Relaxed structures: Fm-3m YSe(100) on C2/c Y2SiO5(10-1)

10 cells of YSe(100) on 2 of Y2SiO5(10-1), with [021] along [101]; the film is strained by +4.4% and −2.7% in the plane and +0.0% along its normal. The learned potential PET-MAD placed the film on the substrate, for up to three pairs of terminations. DFT then relaxed up to 6 Å on each side of the interface, with the rest of the substrate held and the rest of the film rigid, and the same atoms of each slab alone.

The interface (160 O, 50 Se, 32 Si and 114 Y atoms), relaxed in r2SCAN+rVV10:
356
Lattice="0 12.4875 0 -13.4079 0 0 0 0 48" pbc="T T F"
O -10.424 3.178 7.318
O -3.72 3.178 7.318
O -13.013 9.418 7.293
O -6.309 9.418 7.293
O -11.624 0.654 7.455
O -4.92 0.654 7.455
O -11.823 6.897 7.458
O -5.119 6.897 7.458
Y -11.698 4.808 8.018
Y -4.994 4.808 8.018
Y -11.753 11.051 8.012
Y -5.049 11.051 8.012
Si -10.818 1.858 8.168
Si -4.114 1.858 8.168
O -7.081 4.35 8.248
O -0.377 4.35 8.248
Si -12.64 8.102 8.157
Si -5.936 8.102 8.157
O -9.669 10.589 8.249
O -2.965 10.589 8.249
O -9.497 1.316 9.006
O -2.793 1.316 9.006
Y -7.441 2.315 8.962
Y -0.737 2.315 8.962
O -7.265 7.563 8.984
O -0.561 7.563 8.984
Y -9.325 8.552 8.964
Y -2.621 8.552 8.964
O -11.886 2.506 9.283
O -5.182 2.506 9.283
O -11.584 8.751 9.284
O -4.88 8.751 9.284
O -7.081 0.091 9.65
O -0.377 0.091 9.65
O -9.677 6.327 9.65
O -2.973 6.327 9.65
Y -7.578 5.545 10.054
Y -0.874 5.545 10.054
Y -9.175 11.784 10.058
Y -2.471 11.784 10.058
O -12.025 5.298 10.231
O -5.321 5.298 10.231
O -11.437 11.54 10.227
O -4.733 11.54 10.227
O -7.439 3.351 10.844
O -0.736 3.351 10.844
O -9.323 9.591 10.846
O -2.619 9.591 10.846
Si -10.657 5.924 10.891
Si -3.953 5.924 10.891
Si -12.803 12.168 10.887
Si -6.099 12.168 10.887
Y -11.762 3.095 11.421
Y -5.058 3.095 11.421
Y -11.702 9.342 11.42
Y -4.998 9.342 11.42
O -10.036 4.613 11.625
O -3.332 4.613 11.625
O -6.728 10.858 11.617
O -0.025 10.858 11.617
O -12.49 0.916 11.857
O -5.786 0.916 11.857
O -10.968 7.162 11.857
O -4.264 7.162 11.857
O -7.665 5.852 12.375
O -0.961 5.852 12.375
O -9.094 12.095 12.377
O -2.389 12.095 12.377
O -10.065 2.121 12.662
O -3.361 2.121 12.662
O -13.399 8.365 12.662
O -6.695 8.365 12.662
Y -8.346 3.652 12.853
Y -1.642 3.652 12.853
Y -8.414 9.896 12.853
Y -1.71 9.896 12.853
O -12.759 3.321 13.333
O -6.055 3.321 13.333
O -10.705 9.565 13.333
O -4.001 9.565 13.333
Si -9.445 0.807 13.404
Si -2.741 0.807 13.404
Si -7.315 7.051 13.404
Si -0.611 7.051 13.404
Y -12.559 1.166 14.076
Y -5.855 1.166 14.076
O -8.118 1.431 14.148
O -1.414 1.431 14.148
Y -10.905 7.409 14.076
Y -4.201 7.409 14.076
O -8.642 7.675 14.148
O -1.938 7.675 14.148
O -10.494 0.32 14.551
O -3.79 0.32 14.551
O -12.97 6.564 14.551
O -6.266 6.564 14.551
O -10.494 5.276 14.751
O -3.79 5.276 14.751
O -12.97 11.52 14.751
O -6.266 11.52 14.751
O -8.118 4.165 15.153
O -1.414 4.165 15.153
Y -12.559 4.43 15.225
Y -5.855 4.43 15.225
O -8.642 10.408 15.153
O -1.938 10.408 15.153
Y -10.905 10.674 15.225
Y -4.201 10.674 15.225
Si -9.445 4.789 15.897
Si -2.741 4.789 15.897
Si -7.315 11.032 15.897
Si -0.611 11.032 15.897
O -12.759 2.274 15.968
O -6.055 2.274 15.968
O -10.705 8.518 15.968
O -4.001 8.518 15.968
Y -8.346 1.943 16.448
Y -1.642 1.943 16.448
Y -8.414 8.187 16.448
Y -1.71 8.187 16.448
O -10.065 3.474 16.64
O -3.361 3.474 16.64
O -13.399 9.718 16.64
O -6.695 9.718 16.64
O -9.074 6.005 16.89
O -2.37 6.005 16.89
O -7.686 12.249 16.89
O -0.982 12.249 16.89
O -12.426 4.715 17.477
O -5.722 4.715 17.477
O -11.038 10.959 17.477
O -4.334 10.959 17.477
O -10.047 1.002 17.728
O -3.344 1.002 17.728
O -6.713 7.246 17.728
O -0.009 7.246 17.728
Y -11.765 2.533 17.919
Y -5.062 2.533 17.919
Y -11.698 8.777 17.919
Y -4.994 8.777 17.919
O -7.353 2.202 18.399
O -0.649 2.202 18.399
O -9.407 8.446 18.399
O -2.703 8.446 18.399
Si -12.797 5.932 18.471
Si -6.093 5.932 18.471
Si -10.667 12.175 18.471
Si -3.963 12.175 18.471
Y -7.553 0.046 19.142
Y -0.849 0.046 19.142
Y -9.207 6.29 19.142
Y -2.503 6.29 19.142
O -11.994 0.312 19.215
O -5.29 0.312 19.215
O -11.47 6.556 19.215
O -4.766 6.556 19.215
O -7.142 5.444 19.617
O -0.438 5.444 19.617
O -9.618 11.688 19.617
O -2.914 11.688 19.617
O -9.618 4.157 19.817
O -2.914 4.157 19.817
O -7.142 10.4 19.817
O -0.438 10.4 19.817
O -11.994 3.046 20.22
O -5.29 3.046 20.22
O -11.47 9.289 20.22
O -4.766 9.289 20.22
Y -7.553 3.311 20.292
Y -0.849 3.311 20.292
Y -9.207 9.555 20.292
Y -2.503 9.555 20.292
O -7.353 1.155 21.035
O -0.649 1.155 21.035
Si -10.667 3.669 20.963
Si -3.963 3.669 20.963
O -9.407 7.399 21.035
O -2.703 7.399 21.035
Si -12.797 9.913 20.963
Si -6.093 9.913 20.963
Y -11.765 0.824 21.515
Y -5.062 0.824 21.515
Y -11.698 7.068 21.515
Y -4.994 7.068 21.515
O -10.028 2.345 21.694
O -3.343 2.346 21.684
O -6.741 8.599 21.696
O -0.022 8.574 21.654
O -11.005 4.859 21.988
O -4.339 4.897 21.966
O -12.425 11.143 21.955
O -5.747 11.117 21.976
O -0.925 3.461 22.517
O -7.493 3.556 22.521
O -2.427 9.734 22.548
O -9.248 9.789 22.58
O -3.339 12.295 22.635
O -13.364 5.979 22.653
O -6.625 6.123 22.885
Y -8.434 7.575 22.924
Y -1.648 7.58 22.943
O -10.192 12.363 22.911
Y -1.684 1.348 22.96
Y -8.331 1.398 22.956
Si -0.684 4.752 23.414
Si -2.675 11.044 23.425
O -5.971 1.129 23.478
Si -7.312 4.782 23.537
O -10.74 7.297 23.462
Si -9.448 11.053 23.546
O -12.86 1.183 23.645
O -3.956 7.504 23.564
O -2.074 5.4 23.952
O -1.292 11.656 24.028
O -8.764 5.347 24.057
O -8.036 11.688 24.059
Y -5.777 11.438 24.245
Y -11.073 5.12 24.272
Y -4.298 5.391 24.286
Y -12.424 11.575 24.271
O -12.759 9.444 24.504
O -3.646 10.78 24.731
O -3.796 3.285 24.796
O -13.245 4.351 24.778
O -6.41 4.471 24.87
O -10.251 10.714 24.94
O -8.274 2.309 25.018
O -10.93 2.78 25.112
O -0.594 7.292 25.11
O -8.465 8.084 25.133
O -5.998 9.246 25.141
Y -10.779 8.422 25.319
O -2.052 1.389 25.359
Y -5.961 2.214 25.359
Y -3.876 8.579 25.573
Y -13.014 2.129 25.663
Si -0.232 8.757 25.686
O -6.406 0.119 25.938
O -1.668 9.47 25.927
Si -9.569 2.581 25.991
Si -2.988 2.578 26.017
O -10.579 6.342 25.986
Si -7.193 8.614 26.045
O -3.405 6.527 26.103
Y -1.45 5.639 26.212
Y -8.489 5.865 26.255
Y -1.873 11.724 26.305
Y -8.364 11.913 26.366
O -13.124 12.416 26.371
O -1.821 3.482 26.752
O -9.475 3.966 26.835
O -6.753 7.218 26.792
O -12.492 8.671 26.85
O -9.558 1.236 26.927
O -4.274 2.112 26.918
O -7.79 9.821 26.955
Se -12.075 2.469 28.61
Se -13.322 6.03 28.729
Se -4.971 8.741 28.756
Se -10.382 11.03 28.808
Y -12.947 12.32 28.818
Se -2.242 0.904 28.859
Se -7.499 3.658 28.938
Y -10.371 4.702 28.945
Se -3.873 4.941 28.933
Se -9.272 7.345 28.876
Se -1.234 9.99 28.926
Y -12.054 8.6 29.014
Se -6.637 12.456 28.971
Y -4.878 2.289 29.098
Y -1.342 3.571 29.112
Y -6.384 6.359 29.055
Y -9.325 1.266 29.179
Y -2.483 7.381 29.229
Y -7.703 9.801 29.202
Y -3.994 11.213 29.252
Y -11.707 2.377 31.633
Y -13.254 6.163 31.7
Y -2.479 1.165 31.756
Y -7.827 3.652 31.801
Se -10.505 4.931 31.839
Y -3.685 4.852 31.804
Y -9.073 7.368 31.79
Y -5.178 8.652 31.769
Y -1.032 9.855 31.791
Y -10.48 11.157 31.774
Y -6.395 12.349 31.834
Se -13.152 12.399 31.812
Se -5.154 2.419 31.937
Se -1.002 3.595 31.912
Se -6.41 6.098 31.902
Se -11.767 8.61 31.879
Se -9.065 1.119 31.963
Se -2.477 7.414 31.961
Se -7.831 9.9 31.976
Se -3.705 11.103 31.97
Y -9.105 1.142 34.737
Se -2.401 1.142 34.737
Se -11.786 2.391 34.737
Y -5.082 2.391 34.737
Se -7.764 3.64 34.737
Y -1.06 3.64 34.737
Y -10.446 4.889 34.737
Se -3.742 4.889 34.737
Se -13.127 6.137 34.737
Y -6.423 6.137 34.737
Se -9.105 7.386 34.737
Y -2.401 7.386 34.737
Y -11.786 8.635 34.737
Se -5.082 8.635 34.737
Y -7.764 9.884 34.737
Se -1.06 9.884 34.737
Se -10.446 11.132 34.737
Y -3.742 11.132 34.737
Y -13.127 12.381 34.737
Se -6.423 12.381 34.737
Se -9.106 1.141 37.528
Se -5.084 2.39 37.528
Se -1.061 3.639 37.528
Se -10.447 4.888 37.528
Se -6.424 6.136 37.528
Se -2.402 7.385 37.528
Se -11.788 8.634 37.528
Se -7.765 9.883 37.528
Se -3.743 11.131 37.528
Se -13.128 12.38 37.528
Y -2.401 1.139 37.662
Y -11.786 2.388 37.662
Y -7.764 3.637 37.662
Y -3.741 4.886 37.662
Y -13.127 6.135 37.662
Y -9.104 7.383 37.662
Y -5.082 8.632 37.662
Y -1.06 9.881 37.662
Y -10.445 11.13 37.662
Y -6.423 12.378 37.662
Y -9.103 1.142 40.244
Y -5.08 2.391 40.244
Y -1.058 3.639 40.244
Y -10.443 4.888 40.244
Y -6.421 6.137 40.244
Y -2.399 7.386 40.244
Y -11.784 8.634 40.244
Y -7.762 9.883 40.244
Y -3.74 11.132 40.244
Y -13.125 12.381 40.244
Se -2.4 1.143 40.627
Se -11.786 2.392 40.627
Se -7.764 3.64 40.627
Se -3.741 4.889 40.627
Se -13.127 6.138 40.627
Se -9.104 7.387 40.627
Se -5.082 8.636 40.627
Se -1.06 9.884 40.627
Se -10.445 11.133 40.627
Se -6.423 12.382 40.627

The strained slab of Fm-3m YSe(100) alone (50 Se and 50 Y atoms), relaxed in r2SCAN+rVV10:
100
Lattice="0 12.4875 0 -13.4079 0 0 0 0 25.6" pbc="T T F"
Se -2.439 1.134 6.812
Se -11.825 2.383 6.812
Se -7.802 3.632 6.812
Se -3.78 4.88 6.812
Se -13.165 6.129 6.812
Se -9.143 7.378 6.812
Se -5.121 8.627 6.812
Se -1.098 9.875 6.812
Se -10.484 11.124 6.812
Se -6.461 12.373 6.812
Y -9.143 1.134 7.266
Y -5.121 2.383 7.266
Y -1.098 3.632 7.266
Y -10.484 4.88 7.266
Y -6.461 6.129 7.266
Y -2.439 7.378 7.266
Y -11.825 8.627 7.266
Y -7.802 9.875 7.266
Y -3.78 11.124 7.266
Y -13.165 12.373 7.266
Y -2.439 1.134 9.778
Y -11.824 2.382 9.778
Y -7.802 3.631 9.778
Y -3.78 4.88 9.778
Y -13.165 6.129 9.778
Y -9.143 7.377 9.778
Y -5.12 8.626 9.778
Y -1.098 9.875 9.778
Y -10.484 11.124 9.778
Y -6.461 12.373 9.778
Se -9.143 1.134 10.01
Se -5.12 2.383 10.01
Se -1.098 3.631 10.01
Se -10.484 4.88 10.01
Se -6.461 6.129 10.01
Se -2.439 7.378 10.01
Se -11.824 8.626 10.01
Se -7.802 9.875 10.01
Se -3.78 11.124 10.01
Se -13.165 12.373 10.01
Y -9.143 1.135 12.804
Se -2.439 1.135 12.804
Se -11.824 2.384 12.804
Y -5.12 2.384 12.804
Se -7.802 3.632 12.804
Y -1.098 3.632 12.804
Y -10.483 4.881 12.804
Se -3.78 4.881 12.804
Se -13.165 6.13 12.804
Y -6.461 6.13 12.804
Se -9.143 7.378 12.804
Y -2.439 7.378 12.804
Y -11.824 8.627 12.804
Se -5.12 8.627 12.804
Y -7.802 9.876 12.804
Se -1.098 9.876 12.804
Se -10.483 11.125 12.804
Y -3.78 11.125 12.804
Y -13.165 12.373 12.804
Se -6.461 12.373 12.804
Se -9.144 1.134 15.595
Se -5.122 2.383 15.595
Se -1.099 3.631 15.595
Se -10.485 4.88 15.595
Se -6.462 6.129 15.595
Se -2.44 7.378 15.595
Se -11.826 8.626 15.595
Se -7.803 9.875 15.595
Se -3.781 11.124 15.595
Se -13.166 12.373 15.595
Y -2.438 1.132 15.729
Y -11.824 2.381 15.729
Y -7.802 3.629 15.729
Y -3.779 4.878 15.729
Y -13.165 6.127 15.729
Y -9.142 7.376 15.729
Y -5.12 8.624 15.729
Y -1.098 9.873 15.729
Y -10.483 11.122 15.729
Y -6.461 12.371 15.729
Y -9.14 1.134 18.311
Y -5.118 2.383 18.311
Y -1.096 3.632 18.311
Y -10.481 4.881 18.311
Y -6.459 6.129 18.311
Y -2.437 7.378 18.311
Y -11.822 8.627 18.311
Y -7.8 9.876 18.311
Y -3.777 11.124 18.311
Y -13.163 12.373 18.311
Se -2.438 1.135 18.694
Se -11.824 2.384 18.694
Se -7.801 3.633 18.694
Se -3.779 4.882 18.694
Se -13.165 6.13 18.694
Se -9.142 7.379 18.694
Se -5.12 8.628 18.694
Se -1.098 9.877 18.694
Se -10.483 11.125 18.694
Se -6.461 12.374 18.694

The interface (160 O, 50 Se, 32 Si and 114 Y atoms), relaxed in r2SCAN+rVV10:
356
Lattice="0 12.4875 0 -13.4079 0 0 0 0 48" pbc="T T F"
O -9.46 6.205 7.171
O -2.756 6.205 7.171
O -7.301 12.444 7.173
O -0.597 12.444 7.173
O -12.034 5.324 7.61
O -5.33 5.324 7.61
O -11.432 11.562 7.607
O -4.728 11.562 7.607
Y -7.505 5.537 7.758
Y -0.8 5.537 7.758
Y -9.258 11.778 7.754
Y -2.554 11.778 7.754
Si -10.624 5.902 8.239
Si -3.92 5.902 8.239
Si -12.84 12.144 8.24
Si -6.136 12.144 8.24
O -7.407 3.556 8.364
O -0.704 3.556 8.364
O -9.353 9.799 8.365
O -2.649 9.799 8.365
Y -11.947 3.179 8.871
Y -5.243 3.179 8.871
Y -11.516 9.421 8.871
Y -4.812 9.421 8.871
O -12.511 0.965 9.178
O -5.807 0.965 9.178
O -10.191 4.616 9.179
O -3.487 4.616 9.179
O -10.945 7.208 9.181
O -4.24 7.208 9.181
O -13.268 10.86 9.186
O -6.564 10.86 9.186
O -7.731 5.846 9.896
O -1.027 5.846 9.896
O -9.031 12.091 9.893
O -2.327 12.091 9.893
O -10.101 2.072 10.012
O -3.397 2.072 10.012
O -13.364 8.314 10.013
O -6.66 8.314 10.013
Y -8.448 3.655 10.291
Y -1.744 3.655 10.291
Y -8.31 9.901 10.291
Y -1.606 9.901 10.291
Si -9.475 0.823 10.843
Si -2.771 0.823 10.843
O -12.797 3.321 10.802
O -6.093 3.321 10.802
Si -7.286 7.066 10.847
Si -0.582 7.066 10.847
O -10.667 9.565 10.802
O -3.963 9.565 10.802
Y -12.61 1.146 11.469
Y -5.906 1.146 11.469
Y -10.854 7.391 11.47
Y -4.15 7.391 11.47
O -8.174 1.468 11.603
O -1.47 1.468 11.603
O -8.587 7.712 11.605
O -1.883 7.712 11.605
O -10.54 0.327 11.962
O -3.836 0.327 11.962
O -12.926 6.572 11.969
O -6.222 6.572 11.969
O -10.487 5.271 12.205
O -3.783 5.271 12.205
O -12.979 11.515 12.204
O -6.275 11.515 12.204
O -8.118 4.165 12.607
O -1.414 4.165 12.607
O -8.642 10.408 12.607
O -1.938 10.408 12.607
Y -12.559 4.43 12.68
Y -5.855 4.43 12.68
Y -10.905 10.674 12.68
Y -4.201 10.674 12.68
O -12.759 2.274 13.422
O -6.055 2.274 13.422
Si -9.445 4.789 13.351
Si -2.741 4.789 13.351
O -10.705 8.518 13.422
O -4.001 8.518 13.422
Si -7.315 11.032 13.351
Si -0.611 11.032 13.351
Y -8.346 1.943 13.903
Y -1.642 1.943 13.903
Y -8.414 8.187 13.903
Y -1.71 8.187 13.903
O -10.065 3.474 14.094
O -3.361 3.474 14.094
O -13.399 9.718 14.094
O -6.695 9.718 14.094
O -9.074 6.005 14.344
O -2.37 6.005 14.344
O -7.686 12.249 14.344
O -0.982 12.249 14.344
O -12.426 4.715 14.931
O -5.722 4.715 14.931
O -11.038 10.959 14.931
O -4.334 10.959 14.931
O -10.047 1.002 15.182
O -3.344 1.002 15.182
O -6.713 7.246 15.182
O -0.009 7.246 15.182
Y -11.765 2.533 15.373
Y -5.062 2.533 15.373
Y -11.698 8.777 15.373
Y -4.994 8.777 15.373
O -7.353 2.202 15.853
O -0.649 2.202 15.853
Si -12.797 5.932 15.925
Si -6.093 5.932 15.925
O -9.407 8.446 15.853
O -2.703 8.446 15.853
Si -10.667 12.175 15.925
Si -3.963 12.175 15.925
Y -7.553 0.046 16.596
Y -0.849 0.046 16.596
Y -9.207 6.29 16.596
Y -2.503 6.29 16.596
O -11.994 0.312 16.669
O -5.29 0.312 16.669
O -11.47 6.556 16.669
O -4.766 6.556 16.669
O -7.142 5.444 17.071
O -0.438 5.444 17.071
O -9.618 11.688 17.071
O -2.914 11.688 17.071
O -9.618 4.157 17.271
O -2.914 4.157 17.271
O -7.142 10.4 17.271
O -0.438 10.4 17.271
O -11.994 3.046 17.674
O -5.29 3.046 17.674
Y -7.553 3.311 17.746
Y -0.849 3.311 17.746
O -11.47 9.289 17.674
O -4.766 9.289 17.674
Y -9.207 9.555 17.746
Y -2.503 9.555 17.746
Si -10.667 3.669 18.417
Si -3.963 3.669 18.417
Si -12.797 9.913 18.417
Si -6.093 9.913 18.417
O -7.353 1.155 18.489
O -0.649 1.155 18.489
O -9.407 7.399 18.489
O -2.703 7.399 18.489
Y -11.765 0.824 18.969
Y -5.062 0.824 18.969
Y -11.698 7.068 18.969
Y -4.994 7.068 18.969
O -10.047 2.355 19.16
O -3.344 2.355 19.16
O -6.713 8.599 19.16
O -0.009 8.599 19.16
O -11.038 4.886 19.411
O -4.334 4.886 19.411
O -12.426 11.13 19.411
O -5.722 11.13 19.411
O -7.686 3.596 19.998
O -0.982 3.596 19.998
O -9.074 9.84 19.998
O -2.37 9.84 19.998
O -13.399 6.127 20.248
O -6.695 6.127 20.248
O -10.065 12.37 20.248
O -3.361 12.37 20.248
Y -8.346 1.414 20.44
Y -1.642 1.414 20.44
Y -8.414 7.658 20.44
Y -1.71 7.658 20.44
O -12.759 1.083 20.92
O -6.055 1.083 20.92
O -10.705 7.327 20.92
O -4.001 7.327 20.92
Si -7.315 4.812 20.991
Si -0.611 4.812 20.991
Si -9.445 11.056 20.991
Si -2.741 11.056 20.991
Y -4.205 5.122 21.623
Y -12.59 11.397 21.641
Y -10.864 5.182 21.684
O -1.945 5.417 21.742
Y -5.887 11.435 21.698
O -8.613 5.474 21.768
O -8.152 11.689 21.79
O -1.42 11.672 21.764
O -10.558 10.535 22.049
O -12.927 4.336 22.107
O -6.253 4.272 22.091
O -3.836 10.548 22.095
O -6.301 9.177 22.197
O -3.81 2.937 22.292
O -10.474 2.96 22.325
O -13.02 9.144 22.308
O -1.416 1.866 22.634
O -1.987 8.101 22.647
O -8.15 1.843 22.829
Y -12.567 2.216 22.781
O -8.641 8.16 22.82
Y -4.243 8.422 22.784
Y -10.925 8.493 22.751
Y -5.86 2.199 22.867
Si -2.7 2.517 23.395
Si -0.729 8.769 23.427
Si -7.315 8.89 23.421
O -12.548 0.066 23.517
Si -9.401 2.647 23.496
O -4.21 6.216 23.509
O -5.998 0.103 23.648
O -10.742 6.42 23.562
Y -2.085 6.096 24.092
Y -1.317 12.378 24.143
Y -8.454 6.107 24.197
O -7.554 10.244 24.246
O -2.294 3.822 24.25
O -9.006 3.991 24.276
O -1.105 10.089 24.268
Y -8.174 12.34 24.278
O -3.24 1.303 24.361
O -0.271 7.543 24.461
O -6.696 7.841 24.525
O -9.981 1.657 24.682
O -13.384 2.175 24.907
O -3.552 8.281 24.908
O -11.432 8.941 24.98
O -9.998 11.288 24.98
O -5.959 2.458 25.154
O -11.799 4.31 25.223
O -6.693 5.111 25.197
Y -11.795 6.546 25.425
Y -11.705 0.301 25.64
Y -5.046 0.321 25.716
Y -4.943 6.459 25.672
O -4.594 10.623 25.67
Si -10.399 9.934 25.801
O -0.251 11.96 25.923
Si -12.86 3.293 25.951
O -2.925 5.735 25.996
Si -6.393 3.75 26.069
O -9.69 6.055 26.14
Si -3.784 9.294 26.156
Y -9.89 3.674 26.338
O -9.172 9.009 26.317
Y -6.905 9.746 26.326
Y -0.192 9.896 26.306
Y -2.75 3.655 26.408
O -7.043 11.972 26.451
O -0.519 4.261 26.686
O -11.884 2.351 26.914
O -7.749 3.384 26.917
O -5.011 4.242 26.872
O -5.033 8.447 26.945
O -2.365 9.515 26.937
O -11.401 10.653 26.907
Y -9.456 7.191 28.003
Se -12.423 7.962 28.291
Se -9.744 0.833 28.79
Se -7.101 5.878 28.924
Y -7.183 12.134 28.873
Se -5.63 1.913 28.974
Se -10.861 4.628 28.965
Y -0.386 5.462 28.989
Se -2.964 6.839 29.035
Se -4.54 10.813 29.047
Se -0.414 11.896 28.969
Y -3.017 0.652 29.131
Se -1.864 3.143 29.126
Se -8.275 9.549 29.082
Y -12.391 1.946 29.154
Y -8.148 3.247 29.215
Y -4.618 4.525 29.233
Y -5.525 8.183 29.231
Y -1.995 9.482 29.212
Y -11.129 10.803 29.151
Y -9.813 0.746 31.806
Se -9.751 6.984 31.84
Y -5.815 2.048 31.88
Y -1.629 3.228 31.936
Y -11.116 4.473 31.857
Y -6.995 5.704 31.857
Se -0.374 5.762 31.88
Y -3.127 7.006 31.898
Y -12.444 8.242 31.865
Y -8.415 9.499 31.931
Y -4.321 10.655 31.916
Y -0.295 11.917 31.861
Se -7.071 11.993 31.878
Se -3.062 0.735 31.957
Se -12.436 1.969 31.979
Se -8.464 3.251 32.008
Se -4.325 4.448 32.017
Se -5.779 8.239 32.019
Se -1.681 9.454 32.007
Se -11.056 10.703 31.978
Se -9.761 0.743 34.801
Y -3.057 0.743 34.801
Y -12.443 1.992 34.801
Se -5.739 1.992 34.801
Y -8.42 3.241 34.801
Se -1.716 3.241 34.801
Se -11.102 4.49 34.801
Y -4.398 4.49 34.801
Se -7.079 5.738 34.801
Y -0.375 5.738 34.801
Y -9.761 6.987 34.801
Se -3.057 6.987 34.801
Se -12.443 8.236 34.801
Y -5.739 8.236 34.801
Se -8.42 9.485 34.801
Y -1.716 9.485 34.801
Y -11.102 10.733 34.801
Se -4.398 10.733 34.801
Y -7.079 11.982 34.801
Se -0.375 11.982 34.801
Se -3.058 0.743 37.592
Se -12.444 1.991 37.592
Se -8.421 3.24 37.592
Se -4.399 4.489 37.592
Se -0.377 5.738 37.592
Se -9.762 6.986 37.592
Se -5.74 8.235 37.592
Se -1.717 9.484 37.592
Se -11.103 10.733 37.592
Se -7.081 11.981 37.592
Y -9.761 0.741 37.727
Y -5.738 1.989 37.727
Y -1.716 3.238 37.727
Y -11.101 4.487 37.727
Y -7.079 5.736 37.727
Y -3.057 6.984 37.727
Y -12.442 8.233 37.727
Y -8.42 9.482 37.727
Y -4.397 10.73 37.727
Y -0.375 11.979 37.727
Y -3.055 0.743 40.309
Y -12.44 1.992 40.309
Y -8.418 3.24 40.309
Y -4.396 4.489 40.309
Y -0.373 5.738 40.309
Y -9.759 6.987 40.309
Y -5.737 8.236 40.309
Y -1.714 9.484 40.309
Y -11.1 10.733 40.309
Y -7.077 11.982 40.309
Se -9.761 0.744 40.691
Se -5.738 1.993 40.691
Se -1.716 3.242 40.691
Se -11.101 4.49 40.691
Se -7.079 5.739 40.691
Se -3.057 6.988 40.691
Se -12.442 8.237 40.691
Se -8.42 9.485 40.691
Se -4.397 10.734 40.691
Se -0.375 11.983 40.691
